Relaxed structures from a DFT study of SiBrI adsorbed on Sc/Si-terminated ScSi(010) (axes c < a < b)

They can include metastable forms and reference structures, such as a clean host or a free molecule. Learned potentials proposed many of the starting structures, and made any amorphous part.

A slab (BrISc32Si33), relaxed in rev-vdW-DF2 with the first 32 atoms held:
67
Lattice="10.8048 0 0 -0.896 10.7675 0 0 0 25" pbc="T T F"
Sc 0.619 0.673 6
Sc 6.022 0.673 6
Sc 3.096 3.365 6
Sc 8.499 3.365 6
Sc 0.171 6.057 6
Sc 5.574 6.057 6
Sc 2.648 8.749 6
Sc 8.051 8.749 6
Si 3.321 0.673 6.562
Si 8.723 0.673 6.562
Si 0.395 3.365 6.562
Si 5.798 3.365 6.562
Si 2.873 6.057 6.562
Si 8.275 6.057 6.562
Si -0.053 8.749 6.562
Si 5.35 8.749 6.562
Si 4.559 2.019 8.182
Si 9.961 2.019 8.182
Si 1.634 4.711 8.182
Si 7.036 4.711 8.182
Si 4.111 7.403 8.182
Si 9.514 7.403 8.182
Si 1.186 10.095 8.182
Si 6.588 10.095 8.182
Sc 1.858 2.019 8.744
Sc 7.26 2.019 8.744
Sc 4.335 4.711 8.744
Sc 9.738 4.711 8.744
Sc 1.41 7.403 8.744
Sc 6.812 7.403 8.744
Sc 3.887 10.095 8.744
Sc 9.289 10.095 8.744
Sc 9.97 1.979 10.931
Sc 1.656 4.714 10.925
Sc 7.017 4.7 10.94
Sc 4.131 7.412 10.941
Sc 9.492 7.402 10.926
Sc 1.174 10.137 10.93
Sc 4.555 2.042 10.958
Sc 6.59 10.07 10.96
Si 9.718 4.67 11.442
Si 1.43 7.446 11.437
Si 7.259 2 11.5
Si 4.326 4.72 11.518
Si 6.822 7.393 11.519
Si 3.887 10.113 11.496
Si 1.852 2.045 11.56
Si 9.29 10.072 11.56
Si 0.177 6.059 12.856
Si 8.542 3.32 13.067
Si 5.581 6.049 13.051
Si 2.597 8.8 13.056
Si 0.617 0.675 13.208
Si 6.02 0.666 13.174
Si 3.113 3.422 13.195
Si 8.028 8.698 13.197
Sc 3.319 0.693 13.617
Sc 8.719 0.658 13.621
Sc 5.878 3.413 13.748
Sc 0.403 3.501 13.712
Sc -0.063 8.617 13.71
Sc 8.357 5.957 13.849
Sc 5.25 8.675 13.763
Sc 2.81 6.178 13.869
Si 0.177 6.062 15.132
Br 4.181 7.575 15.936
I 6.954 4.512 16.178

A slab (BrISc32Si33), relaxed in rev-vdW-DF2 with the first 32 atoms held:
67
Lattice="10.8048 0 0 -0.896 10.7675 0 0 0 25" pbc="T T F"
Sc 0.619 0.673 6
Sc 6.022 0.673 6
Sc 3.096 3.365 6
Sc 8.499 3.365 6
Sc 0.171 6.057 6
Sc 5.574 6.057 6
Sc 2.648 8.749 6
Sc 8.051 8.749 6
Si 3.321 0.673 6.562
Si 8.723 0.673 6.562
Si 0.395 3.365 6.562
Si 5.798 3.365 6.562
Si 2.873 6.057 6.562
Si 8.275 6.057 6.562
Si -0.053 8.749 6.562
Si 5.35 8.749 6.562
Si 4.559 2.019 8.182
Si 9.961 2.019 8.182
Si 1.634 4.711 8.182
Si 7.036 4.711 8.182
Si 4.111 7.403 8.182
Si 9.514 7.403 8.182
Si 1.186 10.095 8.182
Si 6.588 10.095 8.182
Sc 1.858 2.019 8.744
Sc 7.26 2.019 8.744
Sc 4.335 4.711 8.744
Sc 9.738 4.711 8.744
Sc 1.41 7.403 8.744
Sc 6.812 7.403 8.744
Sc 3.887 10.095 8.744
Sc 9.289 10.095 8.744
Sc 4.544 2.022 10.941
Sc 9.963 2.018 10.932
Sc 1.646 4.713 10.939
Sc 7.039 4.708 10.941
Sc 4.113 7.401 10.935
Sc 9.509 7.418 10.941
Sc 1.182 10.098 10.932
Sc 6.587 10.082 10.939
Si 1.848 2.028 11.51
Si 7.245 2.001 11.48
Si 4.337 4.708 11.522
Si 9.754 4.728 11.48
Si 1.408 7.401 11.492
Si 6.815 7.401 11.522
Si 3.889 10.097 11.491
Si 9.28 10.104 11.511
Si 8.493 3.37 12.989
Si 0.632 0.661 13.116
Si 6.021 0.657 13.146
Si 0.187 6.059 13.146
Si 2.651 8.746 13.149
Si 3.069 3.362 13.174
Si 5.574 6.056 13.162
Si 8.051 8.777 13.174
Sc 3.317 0.664 13.586
Sc 2.873 6.061 13.592
Sc 5.346 8.748 13.592
Sc -0.044 8.752 13.586
Sc 8.731 0.764 13.701
Sc 0.306 3.349 13.701
Sc 5.826 3.346 13.661
Sc 8.295 6.029 13.661
Si 7.814 3.994 15.416
I 9.823 2.147 16.158
Br 7.239 4.522 17.663

A slab (BrISc32Si33), relaxed in rev-vdW-DF2 with the first 32 atoms held:
67
Lattice="10.8048 0 0 -0.896 10.7675 0 0 0 25" pbc="T T F"
Sc 0.619 0.673 6
Sc 6.022 0.673 6
Sc 3.096 3.365 6
Sc 8.499 3.365 6
Sc 0.171 6.057 6
Sc 5.574 6.057 6
Sc 2.648 8.749 6
Sc 8.051 8.749 6
Si 3.321 0.673 6.562
Si 8.723 0.673 6.562
Si 0.395 3.365 6.562
Si 5.798 3.365 6.562
Si 2.873 6.057 6.562
Si 8.275 6.057 6.562
Si -0.053 8.749 6.562
Si 5.35 8.749 6.562
Si 4.559 2.019 8.182
Si 9.961 2.019 8.182
Si 1.634 4.711 8.182
Si 7.036 4.711 8.182
Si 4.111 7.403 8.182
Si 9.514 7.403 8.182
Si 1.186 10.095 8.182
Si 6.588 10.095 8.182
Sc 1.858 2.019 8.744
Sc 7.26 2.019 8.744
Sc 4.335 4.711 8.744
Sc 9.738 4.711 8.744
Sc 1.41 7.403 8.744
Sc 6.812 7.403 8.744
Sc 3.887 10.095 8.744
Sc 9.289 10.095 8.744
Sc 4.548 2.061 10.93
Sc 1.643 4.67 10.931
Sc 4.134 7.405 10.926
Sc 9.495 7.391 10.94
Sc 1.165 10.094 10.926
Sc 6.609 10.104 10.942
Sc 9.964 1.993 10.96
Sc 7.032 4.734 10.958
Si 1.39 7.361 11.442
Si 3.907 10.137 11.437
Si 7.261 2.037 11.496
Si 9.737 4.691 11.499
Si 6.804 7.411 11.519
Si 9.3 10.084 11.519
Si 1.859 1.996 11.561
Si 4.33 4.737 11.56
Si 2.655 8.749 12.856
Si 5.971 0.724 13.055
Si 0.215 6.011 13.066
Si 8.059 8.741 13.053
Si 0.597 0.621 13.197
Si 3.094 3.366 13.208
Si 8.498 3.358 13.174
Si 5.59 6.114 13.196
Sc 0.392 3.349 13.622
Sc 5.797 3.385 13.617
Sc 3.311 0.541 13.71
Sc 8.356 6.104 13.749
Sc 2.881 6.191 13.712
Sc 8.624 0.6 13.763
Sc 0.031 8.646 13.849
Sc 5.288 8.87 13.868
Si 2.655 8.753 15.132
Br 6.655 10.271 15.936
I 9.436 7.201 16.179

A slab (BrISc32Si33), relaxed in rev-vdW-DF2 with the first 32 atoms held:
67
Lattice="10.8048 0 0 -0.896 10.7675 0 0 0 25" pbc="T T F"
Sc 0.619 0.673 6
Sc 6.022 0.673 6
Sc 3.096 3.365 6
Sc 8.499 3.365 6
Sc 0.171 6.057 6
Sc 5.574 6.057 6
Sc 2.648 8.749 6
Sc 8.051 8.749 6
Si 3.321 0.673 6.562
Si 8.723 0.673 6.562
Si 0.395 3.365 6.562
Si 5.798 3.365 6.562
Si 2.873 6.057 6.562
Si 8.275 6.057 6.562
Si -0.053 8.749 6.562
Si 5.35 8.749 6.562
Si 4.559 2.019 8.182
Si 9.961 2.019 8.182
Si 1.634 4.711 8.182
Si 7.036 4.711 8.182
Si 4.111 7.403 8.182
Si 9.514 7.403 8.182
Si 1.186 10.095 8.182
Si 6.588 10.095 8.182
Sc 1.858 2.019 8.744
Sc 7.26 2.019 8.744
Sc 4.335 4.711 8.744
Sc 9.738 4.711 8.744
Sc 1.41 7.403 8.744
Sc 6.812 7.403 8.744
Sc 3.887 10.095 8.744
Sc 9.289 10.095 8.744
Sc 4.569 2.019 10.934
Sc 9.952 2.026 10.921
Sc 1.633 4.721 10.933
Sc 7.051 4.71 10.94
Sc 4.109 7.417 10.94
Sc 9.518 7.38 10.949
Sc 1.194 10.085 10.921
Sc 6.565 10.098 10.949
Si 1.867 2.028 11.473
Si 7.256 2.017 11.53
Si 4.339 4.715 11.47
Si 9.752 4.697 11.531
Si 1.408 7.398 11.53
Si 6.814 7.405 11.489
Si 3.873 10.107 11.531
Si 9.27 10.074 11.483
Si 0.614 0.668 12.965
Si 3.117 3.387 13.083
Si 5.577 6.059 13.145
Si 5.98 0.68 13.189
Si 8.51 3.366 13.168
Si 0.182 6.015 13.189
Si 8.044 8.742 13.151
Si 2.649 8.76 13.168
Sc 5.789 3.374 13.589
Sc 2.883 6.049 13.59
Sc 8.274 6.064 13.6
Sc 5.357 8.748 13.6
Sc 3.188 0.699 13.733
Sc 8.754 0.676 13.665
Sc 0.433 3.235 13.732
Sc -0.053 8.78 13.664
Si 9.86 10.714 15.402
I 1.78 1.937 16.189
Br 9.121 9.919 17.529
